Relaxed structures from a DFT study of interstitial W in GaAl7N8 (Cm)

They can include metastable forms and reference structures, such as a clean host or a free molecule. Learned potentials proposed many of the starting structures, and made any amorphous part.

A periodic cell (Al28Ga4N32W, charge +2, net moment 2 μB), relaxed in HSE06:
65
Lattice="-5.0094 -6.2314 -5.3961 5.0094 -6.2314 5.3961 -5.0098 -6.2314 5.3975" pbc="T T T"
Al -4.876 -7.562 -2.582
N -4.446 -9.348 -1.926
Al -2.507 -9.348 -1.799
Al -2.462 -6.176 -1.777
N -4.357 -6.103 -1.71
Al -5.047 -12.452 0.031
N -1.954 -12.468 0.009
Ga -0.013 -12.455 0.005
N -6.927 -12.428 -0.015
N -6.965 -9.348 -0.012
Ga -5.034 -9.348 -0.016
N -1.921 -9.348 -0.01
Al -0.008 -9.348 0.01
N -1.953 -6.228 0.009
Ga -0.013 -6.24 0.004
N -2.226 -3.116 0.053
Al -7.52 -10.885 0.907
N -4.398 -10.931 0.888
Al -2.505 -10.902 0.88
N 0.613 -10.87 0.916
N -4.398 -7.765 0.888
Al -2.505 -7.793 0.88
N 0.613 -7.825 0.916
Al -2.683 -4.762 0.875
N 0.673 -4.707 0.976
N 0.673 -1.526 0.976
W -0.794 -3.118 1.556
N -1.882 -14.001 2.675
N -6.893 -10.883 2.699
Al -4.997 -10.899 2.675
N -1.867 -10.935 2.662
Al 0.015 -10.879 2.684
Al -4.997 -7.797 2.675
N -1.867 -7.76 2.662
Al 0.015 -7.816 2.684
N -1.882 -4.695 2.676
N -6.934 -14 2.751
Al -5.04 -14.014 2.76
Al 0.132 -4.901 2.814
Al -2.393 -9.348 3.439
N -4.295 -9.348 3.464
N -4.428 -15.579 3.607
Al -2.546 -15.579 3.622
Al -2.502 -12.452 3.586
N -4.392 -12.449 3.566
N 0.571 -9.348 3.568
Al 2.498 -9.348 3.607
Al 2.547 -6.288 3.619
N -4.393 -6.247 3.566
Al -2.502 -6.244 3.586
N 0.652 -6.36 3.686
Al -4.147 -9.348 5.259
N -1.917 -12.499 5.381
Al -0.038 -12.475 5.427
N -2.131 -9.348 5.377
Ga -0.007 -9.348 5.397
Al -2.51 -14.042 6.303
Al 2.327 -7.702 6.271
Al -2.419 -10.995 6.355
N 0.465 -10.948 6.359
Al -2.419 -7.701 6.355
N 0.465 -7.748 6.359
N -1.883 -14.044 8.095
N -1.925 -10.927 8.147
Al -0.031 -10.913 8.156

A periodic cell (Al28Ga4N32W, charge +1, net moment 1 μB), relaxed in HSE06:
65
Lattice="-5.0094 -6.2314 -5.3961 5.0094 -6.2314 5.3961 -5.0098 -6.2314 5.3975" pbc="T T T"
Al -4.989 -7.757 -2.726
Al -2.422 -9.293 -1.791
N -4.307 -9.2 -1.757
N -4.461 -6.222 -1.829
Al -2.543 -6.222 -1.827
Al -2.422 -3.151 -1.791
N -6.905 -12.453 0
Ga -0.014 -12.453 -0.001
N -6.973 -9.351 -0.023
Ga -5.044 -9.326 0.015
N -1.883 -9.343 -0.003
Al -4.956 -6.222 0.005
N -2.282 -6.222 -0.018
N -1.883 -3.101 -0.003
Al -2.608 -7.843 0.848
Al -2.608 -4.6 0.848
Al -7.508 -10.905 0.894
N -4.386 -10.92 0.856
Al -2.493 -10.89 0.875
N 0.626 -10.879 0.902
N 0.626 -1.565 0.902
N 0.671 -7.907 0.987
N -4.475 -7.773 0.962
N 0.672 -4.536 0.986
W -0.779 -6.217 1.615
Al -4.989 -14.03 2.622
Al -4.988 -10.877 2.621
N -6.875 -13.988 2.678
N -1.863 -14.043 2.66
N -6.875 -10.919 2.678
N -1.863 -10.864 2.66
Al 0.021 -10.919 2.67
Al -5.021 -7.784 2.733
N -1.871 -7.806 2.696
N -1.873 -4.636 2.697
Al 0.15 -8.002 2.812
Al 0.15 -4.444 2.81
N -4.242 -12.453 3.324
Al -2.344 -12.453 3.506
N 0.564 -6.222 3.531
Al -2.513 -15.559 3.575
N -4.416 -15.549 3.592
N 0.704 -9.477 3.641
N -4.415 -9.358 3.591
Al -2.513 -9.347 3.574
N -4.392 -6.222 3.565
Al -2.525 -6.222 3.644
Al 2.5 -6.222 3.583
Ga -4.587 -12.452 5.089
Al -4.997 -15.579 5.405
N -1.945 -12.453 5.377
Ga -0.034 -9.35 5.412
Al -4.997 -9.327 5.403
N -1.963 -9.324 5.373
Al -0.002 -6.223 5.366
N 3.045 -6.222 5.379
Al -2.454 -14.037 6.317
Al -2.453 -10.87 6.317
Al -2.498 -7.77 6.29
N 0.624 -7.756 6.253
Al 2.516 -7.785 6.271
N 0.534 -10.903 6.358
N -1.907 -14.019 8.123
N -1.908 -10.888 8.123
Al -0.013 -10.892 8.129

A periodic cell (Al28Ga4N32W), relaxed in HSE06:
65
Lattice="-5.0094 -6.2314 -5.3961 5.0094 -6.2314 5.3961 -5.0098 -6.2314 5.3975" pbc="T T T"
Al -4.938 -7.797 -2.647
Al -2.328 -3.349 -1.971
N -4.364 -9.348 -1.821
Al -2.479 -9.324 -1.788
Al -2.502 -6.271 -1.795
N -4.393 -6.241 -1.789
Al -7.525 -9.364 -1.736
Al -5.05 -12.47 0.023
N -1.91 -9.357 0.009
Al -0.004 -9.36 0.027
Ga -5.028 -9.346 0.003
N -1.982 -6.23 0.01
Ga -0.031 -6.211 0.042
N -1.929 -3.12 0.004
Al -0.017 -3.114 -0.012
N -6.981 -9.367 0.054
Al -7.536 -10.957 0.883
N -4.395 -10.917 0.891
Al -2.523 -10.919 0.89
N 0.588 -10.941 0.863
N -4.417 -7.753 0.913
Al -2.523 -7.801 0.895
N 0.577 -7.807 0.907
Al -2.542 -4.657 0.896
N 0.587 -4.608 0.921
N 0.583 -1.594 0.926
N -4.217 -13.8 1.182
N -6.798 -11.08 2.616
Al 0 -10.967 2.645
N -6.907 -14.029 2.701
Al -4.93 -10.974 2.672
N -1.918 -10.928 2.698
Al -5.028 -7.787 2.681
N -1.934 -7.81 2.684
Al -0.048 -7.826 2.686
N -1.938 -4.655 2.702
Al -0.029 -4.633 2.689
Al -4.994 -14.001 2.784
N -1.792 -14.035 2.893
N 0.807 -9.485 3.246
N -4.405 -6.233 3.521
N 0.63 -6.11 3.507
Al 2.551 -6.016 3.463
N -4.403 -15.577 3.641
N -4.364 -12.455 3.649
N -4.461 -9.358 3.573
Al -2.546 -9.356 3.565
Al -2.496 -6.243 3.574
Al -2.486 -12.459 3.665
W 1.563 -7.852 4.529
Ga -5.03 -6.263 5.347
Al -0.007 -12.451 5.401
N -2.023 -9.352 5.371
Ga -0.098 -9.319 5.363
N -1.93 -6.258 5.372
N 3.017 -6.259 5.366
N -1.912 -12.455 5.451
Al -2.55 -14.022 6.322
Al -2.534 -10.89 6.287
N 0.586 -10.91 6.289
Al -2.519 -7.79 6.3
Al 2.656 -7.766 6.587
N -1.829 -10.789 8.032
N -1.94 -14.01 8.125
Al 0.051 -10.86 8.075

A periodic cell (Al28Ga4N32W, charge -1, net moment 1 μB), relaxed in HSE06:
65
Lattice="-5.0094 -6.2314 -5.3961 5.0094 -6.2314 5.3961 -5.0098 -6.2314 5.3975" pbc="T T T"
Al -5.005 -7.783 -2.728
N -4.479 -6.241 -1.861
Al -2.579 -6.229 -1.877
Al -2.432 -9.306 -1.772
Al -2.43 -3.172 -1.778
N -4.307 -9.195 -1.72
N -2.436 -6.274 -0.064
N -1.899 -9.365 0.018
N -6.987 -9.332 -0.004
Ga -5.059 -9.32 0.043
Al -0.001 -9.317 0.045
Al -4.862 -6.241 0.021
Al -0.006 -3.168 0.012
N -1.91 -3.102 0.02
Al -7.537 -10.905 0.859
N -4.404 -10.929 0.861
Al -2.508 -10.909 0.9
N 0.598 -10.9 0.893
Al -2.585 -7.852 0.899
Al -2.557 -4.656 0.891
N 0.612 -1.591 0.896
N -4.457 -7.802 1.003
N 0.657 -7.975 1.086
N 0.712 -4.495 1.105
W -0.753 -6.255 1.621
Al -4.985 -14.039 2.642
N -6.914 -10.917 2.626
Al -5.003 -10.885 2.643
N -6.881 -14.008 2.669
N -1.872 -14.047 2.68
N -1.878 -10.897 2.684
Al 0.001 -10.932 2.669
N -1.832 -7.879 2.747
Al -5.027 -7.787 2.749
Al 0.12 -8.052 2.84
N -1.841 -4.595 2.765
Al 0.1 -4.441 2.856
N -4.216 -12.493 3.285
N -4.427 -15.554 3.62
Al -2.523 -15.553 3.6
Al -2.377 -12.477 3.583
Al -2.508 -9.375 3.599
N -4.396 -9.338 3.587
N -4.376 -6.233 3.572
Al -2.494 -6.24 3.582
N 0.56 -6.245 3.557
Al 2.483 -6.238 3.601
N 0.703 -9.523 3.679
Ga -5.082 -12.063 4.882
N -1.865 -12.466 5.414
N -1.954 -9.364 5.399
Ga -0.024 -9.391 5.444
N -1.915 -6.24 5.383
Al -0.021 -6.237 5.378
N 3.037 -6.237 5.397
Ga 4.993 -6.246 5.396
Al -2.523 -14.005 6.331
Al -2.464 -10.922 6.347
Al -2.51 -7.8 6.279
N 0.607 -7.775 6.26
Al 2.5 -7.795 6.298
N 0.574 -10.913 6.41
N -1.908 -14.028 8.147
N -1.889 -10.907 8.16
Al -0.004 -10.9 8.161

A periodic cell (Al28Ga4N32W, charge -2), relaxed in HSE06:
65
Lattice="-5.0094 -6.2314 -5.3961 5.0094 -6.2314 5.3961 -5.0098 -6.2314 5.3975" pbc="T T T"
Al -4.994 -7.795 -2.74
N -4.463 -6.246 -1.874
Al -2.561 -6.216 -1.901
Al -2.431 -9.305 -1.767
Al -2.424 -3.181 -1.779
N -4.302 -9.19 -1.695
N -2.397 -6.295 -0.085
Al -5.037 -12.465 0.005
N -1.977 -12.463 0.009
N -1.904 -9.366 0.025
N -6.99 -9.319 -0.011
Al -0.007 -9.314 0.041
Al -4.855 -6.242 0.006
N -1.942 -3.078 0.028
Ga -0.017 -0.035 -0.006
Ga -5.059 -9.323 0.067
Al -7.554 -10.902 0.824
N -4.417 -10.93 0.9
Al -2.52 -10.909 0.918
N 0.583 -10.906 0.876
Al -2.577 -7.846 0.915
Al -2.53 -4.669 0.89
N 0.604 -1.62 0.877
N -4.454 -7.787 0.991
N 0.65 -7.974 1.084
N 0.724 -4.496 1.164
W -0.749 -6.254 1.64
N -6.955 -10.9 2.569
N -6.887 -14.016 2.655
Al -4.985 -14.039 2.651
N -1.855 -14.045 2.682
Al -5.022 -10.886 2.726
N -1.872 -10.91 2.692
Al 0.006 -10.939 2.661
N -1.804 -7.906 2.749
Al -5.021 -7.765 2.734
Al 0.129 -8.054 2.844
N -1.824 -4.573 2.781
Al 0.103 -4.437 2.886
N -4.205 -12.542 3.3
N -4.356 -9.273 3.547
N -4.426 -15.561 3.618
Al -2.52 -15.541 3.595
Al -2.398 -12.488 3.594
Al -2.498 -9.377 3.596
N -4.368 -6.223 3.569
Al -2.478 -6.246 3.551
N 0.567 -6.246 3.584
Al 2.484 -6.236 3.609
N 0.706 -9.53 3.676
Ga -5.207 -11.92 4.851
N -1.854 -12.465 5.42
Al -5.037 -9.478 5.356
N -1.945 -9.38 5.399
Ga -0.014 -9.399 5.443
N -1.923 -6.248 5.367
Al -2.534 -13.998 6.328
Al -2.52 -7.814 6.263
N 0.594 -7.782 6.262
Al 2.49 -7.787 6.311
Al -2.472 -10.929 6.356
N 0.594 -10.923 6.404
N -1.909 -14.022 8.146
N -1.874 -10.908 8.169
Al 0.008 -10.901 8.156

A periodic cell (Al28Ga4N32W, charge +2), relaxed in HSE06:
65
Lattice="-5.0094 -6.2314 -5.3961 5.0094 -6.2314 5.3961 -5.0098 -6.2314 5.3975" pbc="T T T"
Al -4.879 -7.59 -2.595
N -4.44 -9.348 -1.91
Al -2.502 -9.348 -1.796
Al -2.465 -6.183 -1.78
N -4.363 -6.121 -1.725
Al -5.042 -12.453 0.025
N -1.946 -12.458 0.005
Ga -0.007 -12.454 -0.003
N -6.925 -12.43 -0.01
N -6.965 -9.348 0.005
Ga -5.032 -9.348 -0.01
N -1.924 -9.348 -0.004
Al -0.015 -9.348 0.017
N -1.945 -6.238 0.005
Ga -0.007 -6.241 -0.002
N -2.198 -3.116 0.055
Al -7.517 -10.888 0.916
N -4.399 -10.934 0.891
Al -2.507 -10.902 0.883
N 0.615 -10.874 0.917
N -4.399 -7.762 0.891
Al -2.507 -7.794 0.883
N 0.615 -7.822 0.917
Al -2.652 -4.768 0.866
N 0.669 -4.686 0.953
N 0.67 -1.546 0.952
W -0.832 -3.114 1.587
N -6.93 -14.003 2.744
Al -5.033 -14.014 2.749
N -1.911 -14.013 2.695
N -6.895 -10.882 2.709
Al -4.999 -10.9 2.677
N -1.867 -10.938 2.663
Al 0.015 -10.886 2.684
Al -4.999 -7.795 2.677
N -1.867 -7.758 2.663
Al 0.015 -7.81 2.684
N -1.911 -4.682 2.694
Al 0.131 -4.875 2.802
Al -2.392 -9.348 3.437
N -4.298 -9.348 3.465
N -4.445 -15.579 3.613
Al -2.504 -12.454 3.589
N -4.392 -12.449 3.563
N 0.567 -9.348 3.568
Al 2.483 -9.348 3.612
Al 2.544 -6.281 3.616
N -4.392 -6.247 3.562
Al -2.503 -6.241 3.589
Al -2.573 -15.579 3.654
N 0.647 -6.344 3.672
Al -4.144 -9.348 5.255
N -1.915 -12.497 5.386
Al -0.032 -12.474 5.421
N -2.123 -9.348 5.373
Ga -0.016 -9.348 5.396
Al -2.508 -14.039 6.312
N 0.486 -10.945 6.347
N 0.486 -7.751 6.347
Al 2.357 -7.696 6.262
Al -2.42 -10.992 6.351
Al -2.42 -7.703 6.351
N -1.886 -14.045 8.105
N -1.92 -10.924 8.14
Al -0.023 -10.913 8.145

A periodic cell (Al28Ga4N32W, charge +3, net moment 1 μB), relaxed in HSE06:
65
Lattice="-5.0094 -6.2314 -5.3961 5.0094 -6.2314 5.3961 -5.0098 -6.2314 5.3975" pbc="T T T"
Al -4.862 -7.582 -2.58
N -4.458 -9.348 -1.934
Al -2.507 -9.348 -1.798
Al -2.465 -6.179 -1.777
N -4.361 -6.115 -1.714
N -1.946 -12.46 0.006
N -6.932 -12.428 -0.012
Al -5.052 -12.449 0.028
Ga -0.007 -12.449 0
N -6.966 -9.348 0.001
Ga -5.036 -9.348 -0.006
N -1.923 -9.348 -0.011
Al -0.012 -9.348 0.018
N -1.945 -6.235 0.006
Ga -0.007 -6.246 0
N -2.164 -3.116 0.088
Al -7.518 -10.884 0.919
N -4.398 -10.934 0.887
Al -2.506 -10.896 0.878
N 0.616 -10.876 0.921
N -4.398 -7.761 0.887
Al -2.506 -7.8 0.878
N 0.616 -7.819 0.921
Al -2.696 -4.814 0.886
N 0.649 -4.66 0.966
N 0.649 -1.573 0.966
W -0.844 -3.116 1.507
N -6.943 -14 2.745
N -1.871 -14.035 2.668
N -6.891 -10.88 2.715
Al -4.993 -10.9 2.676
N -1.862 -10.943 2.658
Al 0.018 -10.884 2.687
Al -4.993 -7.796 2.677
N -1.862 -7.753 2.658
Al 0.018 -7.812 2.687
N -1.871 -4.661 2.668
Al -5.047 -14.017 2.76
Al 0.147 -4.883 2.816
Al -2.386 -9.348 3.416
N -4.29 -9.348 3.463
N -4.44 -15.579 3.612
N -4.386 -12.454 3.564
Al -2.497 -12.452 3.589
N 0.577 -9.348 3.581
Al 2.485 -9.348 3.594
Al 2.544 -6.285 3.619
N -4.386 -6.241 3.564
Al -2.497 -6.244 3.589
Al -2.57 -15.579 3.653
N 0.648 -6.349 3.682
Al -4.093 -9.348 5.244
N -1.923 -12.499 5.384
Al -0.042 -12.478 5.424
N -2.122 -9.348 5.369
Ga -0.04 -9.348 5.395
Al -2.508 -14.043 6.315
Al 2.314 -7.65 6.282
Al -2.416 -10.996 6.353
N 0.469 -10.941 6.353
N 0.469 -7.755 6.353
Al -2.416 -7.7 6.353
N -1.881 -14.047 8.112
N -1.934 -10.927 8.142
Al -0.038 -10.91 8.156

A periodic cell (Al28Ga4N32W, charge +6), relaxed in DD-RSH-CAM:
65
Lattice="-5.0094 -6.2314 -5.3961 5.0094 -6.2314 5.3961 -5.0098 -6.2314 5.3975" pbc="T T T"
Al -4.996 -7.779 -2.769
N -4.447 -6.213 -1.863
Al -2.563 -6.157 -1.852
N -4.338 -9.25 -1.83
Al -2.472 -9.17 -1.742
Ga -9.981 -12.434 0.025
N -6.835 -12.407 0.04
Al -4.95 -12.412 0.015
Ga -4.997 -9.358 -0.043
N -6.921 -9.341 -0.05
N -1.845 -9.348 -0.014
N -2.003 -3.068 -0.034
N -2.14 -6.113 0.089
Al -7.473 -10.87 0.904
N -4.351 -10.877 0.899
Al -2.469 -10.897 0.865
N 0.669 -10.853 0.879
Al -2.393 -7.897 0.889
N -4.33 -7.58 0.935
W -1.534 -4.551 0.853
N 0.395 -4.609 0.91
N 0.723 -1.508 0.905
N 0.65 -7.827 0.95
Al -3.682 -5.894 1.632
N -1.841 -10.884 2.632
Al 0.029 -10.877 2.637
N -2.184 -4.691 2.567
Al -5.002 -13.96 2.696
N -1.878 -14.048 2.652
N -6.871 -13.926 2.75
N -6.888 -10.874 2.707
Al -4.987 -10.866 2.666
Al -5.03 -7.843 2.731
N -1.878 -7.708 2.667
Al 0.031 -7.748 2.703
Al 0.801 -4.645 2.771
Al -2.458 -12.44 3.425
N -4.352 -6.16 3.42
N -4.338 -12.412 3.478
N -4.311 -9.332 3.523
Al -2.412 -9.341 3.463
Al 2.481 -9.348 3.521
N -4.463 -15.513 3.614
Al -2.573 -15.508 3.588
N 0.596 -9.33 3.551
N 0.643 -6.243 3.617
Al -2.386 -6.264 3.735
Al 2.529 -6.346 3.655
Al -0.21 -12.562 5.171
Ga -4.378 -12.527 5.316
N -2.093 -12.513 5.319
Al -4.193 -9.258 5.333
Al -4.964 -15.561 5.423
N -2.124 -9.305 5.371
Ga 0.04 -9.28 5.361
N 3.119 -6.235 5.388
Al -2.472 -14.102 6.324
Al -1.922 -10.917 6.274
N 0.602 -7.744 6.311
Al 2.486 -7.728 6.311
N 0.033 -10.991 6.359
Al -2.402 -7.671 6.372
N -1.869 -14.036 8.086
N -2.158 -10.874 8.149
Al -0.249 -10.761 8.299

A periodic cell (Al28Ga4N32W, charge +5, net moment 1 μB), relaxed in DD-RSH-CAM:
65
Lattice="-5.0094 -6.2314 -5.3961 5.0094 -6.2314 5.3961 -5.0098 -6.2314 5.3975" pbc="T T T"
Al -4.838 -7.597 -2.609
N -4.456 -9.336 -1.943
Al -2.497 -6.168 -1.796
Al -2.498 -3.143 -1.795
Al -2.442 -9.244 -1.745
N -4.396 -6.122 -1.734
Ga -0.028 -12.462 0.028
N -6.961 -12.427 -0.023
Al -5.062 -12.433 -0.012
Ga -5.076 -9.358 0.002
N -7.013 -9.342 0.018
N -1.956 -9.341 0.024
N -2.003 -6.224 -0.003
Ga -0.057 -6.236 -0.011
N -1.955 -12.49 0.052
Al -0.067 -9.34 0.069
N -2.041 -3.158 0.143
Al -2.859 -4.806 0.747
Al -7.546 -10.893 0.928
N -4.425 -10.934 0.874
Al -2.54 -10.909 0.886
N 0.592 -10.878 0.926
N -4.433 -7.758 0.87
Al -2.546 -7.784 0.891
N 0.581 -7.79 0.922
N 0.574 -4.569 0.953
N 0.576 -1.639 0.974
W -0.974 -3.403 1.822
N -1.855 -14.144 2.647
N -2.074 -4.598 2.632
N -6.97 -13.969 2.718
Al -5.085 -13.982 2.721
N -6.905 -10.892 2.708
Al -5.014 -10.906 2.659
N -1.883 -10.944 2.661
Al 0.001 -10.867 2.693
Al -5.009 -7.806 2.653
Al 0 -7.768 2.693
N -1.893 -7.73 2.664
Al 0.937 -4.802 2.796
Al -2.431 -9.341 3.399
N -4.326 -9.349 3.452
N -4.575 -15.57 3.619
N -4.401 -12.458 3.558
Al -2.525 -12.438 3.578
N 0.592 -9.329 3.579
Al -2.567 -6.277 3.617
N -4.455 -6.235 3.561
Al 2.589 -6.415 3.693
N 0.684 -6.327 3.662
Al -2.75 -15.498 3.771
Al -4.19 -9.304 5.222
N -2.166 -9.318 5.339
N -1.969 -12.515 5.363
Al -0.098 -12.509 5.39
Ga -0.094 -9.293 5.358
Al -2.341 -10.954 6.238
Al -2.55 -14.035 6.339
N 0.328 -10.928 6.331
Al -2.466 -7.697 6.338
N 0.475 -7.745 6.335
Al 2.325 -7.716 6.278
N -1.878 -14.084 8.109
N -2.113 -10.938 8.135
Al -0.11 -10.918 8.156

A periodic cell (Al28Ga4N32W, charge +4, net moment 2 μB), relaxed in DD-RSH-CAM:
65
Lattice="-5.0094 -6.2314 -5.3961 5.0094 -6.2314 5.3961 -5.0098 -6.2314 5.3975" pbc="T T T"
Al -4.884 -7.596 -2.591
N -4.435 -9.326 -1.925
Al -2.5 -6.165 -1.785
Al -2.518 -3.14 -1.787
Al -2.456 -9.249 -1.746
N -4.397 -6.123 -1.734
N -1.958 -12.484 0.049
Ga -0.027 -12.47 0.02
N -6.97 -12.428 -0.028
Al -5.075 -12.435 -0.009
Ga -5.077 -9.359 -0.006
N -7.015 -9.349 0.007
N -1.953 -9.341 0.026
N -2.001 -6.218 0.005
Ga -0.052 -6.241 -0.001
Al -0.058 -9.344 0.059
N -2.102 -3.133 0.12
Al -2.814 -4.802 0.842
Al -7.546 -10.892 0.923
N -4.428 -10.937 0.878
Al -2.54 -10.906 0.889
N 0.589 -10.887 0.926
N -4.43 -7.761 0.875
Al -2.542 -7.782 0.893
N 0.584 -7.804 0.925
N 0.643 -4.623 0.93
N 0.577 -1.655 0.975
W -0.907 -3.299 1.708
N -2.099 -4.579 2.639
N -1.899 -14.106 2.672
N -6.967 -13.967 2.722
Al -5.082 -13.986 2.734
N -6.912 -10.888 2.709
Al -5.018 -10.906 2.664
N -1.89 -10.947 2.666
Al -0.007 -10.873 2.692
Al -5.009 -7.806 2.66
Al -0.006 -7.772 2.691
N -1.893 -7.728 2.664
Al 0.875 -4.803 2.789
Al -2.42 -9.337 3.4
N -4.32 -9.351 3.455
N -4.574 -15.568 3.625
N -4.41 -12.452 3.563
Al -2.53 -12.462 3.579
N 0.574 -9.332 3.572
N -4.453 -6.239 3.562
Al -2.541 -6.217 3.577
Al -2.717 -15.566 3.715
Al 2.582 -6.403 3.685
N 0.676 -6.332 3.667
Al -4.155 -9.339 5.225
N -2.152 -9.322 5.343
N -1.954 -12.52 5.364
Al -0.083 -12.5 5.399
Ga -0.078 -9.307 5.367
Al -2.356 -10.971 6.25
Al -2.545 -14.045 6.325
N 0.344 -10.931 6.338
Al -2.461 -7.699 6.339
N 0.458 -7.742 6.339
Al 2.307 -7.7 6.29
N -1.883 -14.083 8.106
N -2.115 -10.939 8.142
Al -0.103 -10.914 8.159

A periodic cell (Al28Ga4N32W, charge +3, net moment 3 μB), relaxed in DD-RSH-CAM:
65
Lattice="-5.0094 -6.2314 -5.3961 5.0094 -6.2314 5.3961 -5.0098 -6.2314 5.3975" pbc="T T T"
Al -4.885 -7.594 -2.586
N -4.408 -9.316 -1.892
Al -2.498 -6.158 -1.777
Al -2.521 -3.14 -1.769
Al -2.45 -9.248 -1.739
N -4.395 -6.118 -1.734
Ga -0.03 -12.478 0.022
N -6.966 -12.428 -0.028
Al -5.073 -12.436 -0.007
N -7.019 -9.352 -0.006
Ga -5.078 -9.36 -0.01
N -1.95 -9.34 0.036
N -2.01 -6.208 0.013
Ga -0.057 -6.229 0.004
N -1.964 -12.494 0.054
Al -0.055 -9.341 0.056
N -2.185 -3.152 0.091
Al -7.546 -10.892 0.916
N -4.428 -10.937 0.883
Al -2.54 -10.913 0.891
N 0.586 -10.886 0.923
N -4.431 -7.763 0.881
Al -2.542 -7.772 0.897
N 0.58 -7.803 0.922
Al -2.823 -4.761 0.865
N 0.687 -4.65 0.916
N 0.605 -1.629 0.973
W -0.833 -3.279 1.707
N -2.171 -4.608 2.632
N -1.9 -14.093 2.676
N -6.962 -13.962 2.729
Al -5.079 -13.984 2.736
N -6.915 -10.886 2.702
Al -5.021 -10.905 2.667
N -1.893 -10.949 2.668
Al -0.01 -10.872 2.689
Al -5.015 -7.808 2.664
Al -0.011 -7.768 2.688
N -1.897 -7.729 2.667
Al 0.87 -4.797 2.787
Al -2.415 -9.336 3.406
N -4.317 -9.352 3.458
N -4.577 -15.562 3.628
Al -2.531 -12.478 3.572
N -4.415 -12.449 3.564
N 0.559 -9.328 3.556
N -4.465 -6.249 3.569
Al -2.54 -6.196 3.565
Al -2.704 -15.591 3.677
Al 2.585 -6.402 3.684
N 0.679 -6.331 3.667
Al -4.151 -9.341 5.232
N -2.145 -9.319 5.343
N -1.951 -12.531 5.356
Al -0.083 -12.502 5.399
Ga -0.058 -9.307 5.365
Al -2.547 -14.049 6.314
Al -2.337 -10.976 6.251
N 0.306 -10.939 6.333
Al -2.453 -7.695 6.341
N 0.454 -7.736 6.343
Al 2.316 -7.744 6.285
N -1.89 -14.084 8.096
N -2.107 -10.937 8.15
Al -0.086 -10.915 8.16

A periodic cell (Al28Ga4N32W, charge +1, net moment 1 μB), relaxed in DD-RSH-CAM:
65
Lattice="-5.0094 -6.2314 -5.3961 5.0094 -6.2314 5.3961 -5.0098 -6.2314 5.3975" pbc="T T T"
Al -4.988 -7.76 -2.726
Al -2.425 -9.292 -1.794
N -4.309 -9.209 -1.766
N -4.46 -6.222 -1.832
Al -2.54 -6.222 -1.826
Al -2.425 -3.152 -1.794
N -6.907 -12.453 -0.001
Ga -0.011 -12.454 -0.003
N -6.967 -9.351 -0.024
Ga -5.037 -9.331 0.012
N -1.888 -9.345 -0.004
Al -4.955 -6.222 0
N -2.273 -6.222 -0.024
N -1.888 -3.099 -0.004
Al -2.611 -7.839 0.848
Al -2.61 -4.605 0.848
Al -7.51 -10.903 0.892
N -4.388 -10.921 0.867
Al -2.497 -10.893 0.878
N 0.623 -10.878 0.902
N 0.623 -1.566 0.902
N 0.675 -7.9 0.967
N -4.481 -7.771 0.953
N 0.675 -4.544 0.967
W -0.799 -6.223 1.626
Al -4.991 -14.021 2.633
Al -4.991 -10.885 2.633
N -6.878 -13.988 2.675
N -1.862 -14.041 2.661
N -6.878 -10.919 2.675
N -1.862 -10.866 2.661
Al 0.022 -10.916 2.67
Al -5.015 -7.783 2.728
N -1.886 -7.82 2.7
N -1.886 -4.624 2.7
Al 0.148 -7.993 2.799
Al 0.148 -4.45 2.799
N -4.252 -12.453 3.352
Al -2.353 -12.453 3.497
N 0.569 -6.222 3.541
Al -2.517 -15.555 3.577
N -4.419 -15.548 3.589
N 0.7 -9.466 3.63
N -4.419 -9.358 3.59
Al -2.518 -9.352 3.577
N -4.393 -6.222 3.563
Al -2.525 -6.222 3.639
Al 2.504 -6.222 3.585
Ga -4.509 -12.454 5.139
Al -4.999 -15.582 5.399
N -1.96 -12.454 5.376
Al -4.999 -9.325 5.4
N -1.958 -9.325 5.373
Ga -0.027 -9.344 5.408
Al 0 -6.222 5.374
N 3.048 -6.222 5.379
Al -2.446 -14.047 6.321
Al -2.446 -10.86 6.321
N 0.529 -10.904 6.349
Al -2.501 -7.772 6.287
N 0.621 -7.754 6.263
Al 2.513 -7.782 6.274
N -1.903 -14.019 8.122
N -1.903 -10.888 8.122
Al -0.006 -10.892 8.124

A periodic cell (Al28Ga4N32W), relaxed in DD-RSH-CAM:
65
Lattice="-5.0094 -6.2314 -5.3961 5.0094 -6.2314 5.3961 -5.0098 -6.2314 5.3975" pbc="T T T"
Al -4.942 -7.799 -2.649
Al -2.342 -3.343 -1.967
N -4.363 -9.346 -1.823
Al -2.48 -9.323 -1.791
Al -2.504 -6.27 -1.795
N -4.396 -6.243 -1.791
Al -7.525 -9.365 -1.739
Al -5.046 -12.473 0.022
N -6.981 -9.367 0.049
N -1.91 -9.355 0.008
Al -0.003 -9.361 0.027
Ga -5.024 -9.348 0.003
N -1.98 -6.23 0.008
Ga -0.027 -6.213 0.04
N -1.924 -3.124 0.007
Al -0.013 -3.113 -0.01
Al -7.536 -10.953 0.883
N -4.398 -10.921 0.896
Al -2.528 -10.917 0.891
N 0.59 -10.939 0.865
N -4.418 -7.752 0.915
Al -2.524 -7.798 0.895
N 0.577 -7.811 0.909
Al -2.54 -4.66 0.896
N 0.591 -4.609 0.919
N 0.583 -1.593 0.926
N -4.229 -13.81 1.178
N -6.805 -11.072 2.62
Al 0 -10.967 2.646
N -6.907 -14.027 2.702
Al -4.936 -10.972 2.674
N -1.918 -10.926 2.698
Al -5.027 -7.785 2.683
N -1.93 -7.809 2.684
Al -0.042 -7.827 2.689
N -1.932 -4.656 2.702
Al -0.023 -4.631 2.688
Al -4.993 -14.001 2.784
N -1.797 -14.035 2.885
N 0.795 -9.488 3.257
N -4.402 -6.232 3.522
N 0.631 -6.107 3.506
Al 2.551 -6.02 3.465
N -4.404 -15.578 3.64
N -4.364 -12.454 3.644
N -4.459 -9.357 3.573
Al -2.544 -9.355 3.567
Al -2.494 -6.243 3.574
Al -2.488 -12.459 3.662
W 1.561 -7.857 4.526
Ga -5.031 -6.261 5.349
N -1.911 -12.454 5.448
Al -0.004 -12.45 5.403
N -2.014 -9.35 5.371
Ga -0.088 -9.317 5.363
N -1.928 -6.257 5.375
N 3.014 -6.256 5.371
Al -2.551 -14.024 6.319
Al -2.53 -10.887 6.286
N 0.588 -10.908 6.29
Al -2.52 -7.791 6.3
Al 2.643 -7.766 6.582
N -1.83 -10.793 8.034
N -1.94 -14.012 8.119
Al 0.051 -10.863 8.074
